Computed properties of AgMnInS3 (P1)

AgMnInS3 was modelled from AgMnInTe3 (Cm; itself a constructed crystal) by replacing Te by S.

The DFT code relaxed the cell in PBEsol, with the DFT code's soft PAW datasets, plane waves to 420 eV, Gaussian smearing of 0.02 eV. A copy was also relaxed with the hybrid HSE06 and the machine-learned potential PET-OMat-S.

Computing times, on virtual CPUs of a shared AMD EPYC server
Method | k-points | One run
PBEsol | 4×4×4 | 3.3 min on 1 CPU
r2SCAN | 4×4×4 | 2.4 min on 2 CPUs
HSE06 | 3×3×3 | 3.7 min on 2 CPUs
PET-OMat-S | n/a | 1 s on 1 CPU
PBEsol+DMFT (w2dynamics) | 10×6×6 | not given
One run is the wall time to compute the 12-atom cell from scratch, at fixed geometry with those k-points, plus any analysis of its bands, orbitals and charges, which differs between methods. Semilocal runs correct the energies, forces and stresses of HSE06 for a coarse k-mesh, and a single run's time leaves them out. DMFT's k-points and times are for primitive cells, which can have fewer atoms, and one run covers its bands and all the iterations of its loop.

The relaxed crystal lies within 0.1 Å of the higher symmetry Cm. In a test of crystals so near a higher symmetry, about one in twenty had stopped over 1 meV per atom short of its minimum. The formation energy's elemental references include antiferromagnetic fcc Mn and the S8 molecule. The HSE06 k-mesh is coarse, which can put its gap about 0.05 eV off. Bulk AgMnInS3 was computed with one antiparallel order, which can lower its symmetry. At its relaxed geometry under PBEsol, the parallel order ends about 120 meV per magnetic atom higher, and no other order was tried.

Property | Method and value
Band gap (eV) | PBEsol gives 0.61, HSE06 gives 1.73
Formation energy (eV/atom) | PBEsol gives −0.452, HSE06 gives −0.764, PET-OMat-S gives −0.485
Volume per atom (Å³) | PBEsol gives 22.41, HSE06 gives 23.96, PET-OMat-S gives 23.98
Bulk modulus (GPa) | PBEsol gives 62, PET-OMat-S gives 54
Harmonic-mean electron mass (m_e) | PBEsol gives 0.196, HSE06 gives 0.230

In PBEsol the gap is direct; the valence edge is mainly S p and Mn d. Dynamical mean-field theory (PBEsol+DMFT in w2dynamics; U = 6 eV and J = 0.76 eV on Mn d; a static U of 3 eV on S p) describes the paramagnet at 600 K. Such results depend on U and J, and a gap is typically 0.6 eV off. The paramagnet is an insulator, whose gap is set by a wide band with few states. It has a gap of about 1.0 eV and unscreened d moments of up to 4.7 μB.

At 0 K, PBEsol finds no imaginary vibration at the zone centre.

data_AgMnInS3
_symmetry_space_group_name_H-M 'P1'
_symmetry_Int_Tables_number 1
_cell_length_a 3.963
_cell_length_b 5.659
_cell_length_c 6.902
_cell_angle_alpha 66.15
_cell_angle_beta 73.32
_cell_angle_gamma 89.99
loop_
_atom_site_label
_atom_site_fract_x
_atom_site_fract_y
_atom_site_fract_z
Mn1 0.6595 0.6616 0.679
Ag1 0.0021 0.9882 0.999
In1 0.3329 0.3149 0.3346
S1 0.823 0.5753 0.3541
S2 0.5069 0.2624 0.9881
S3 0.1657 0.8881 0.6649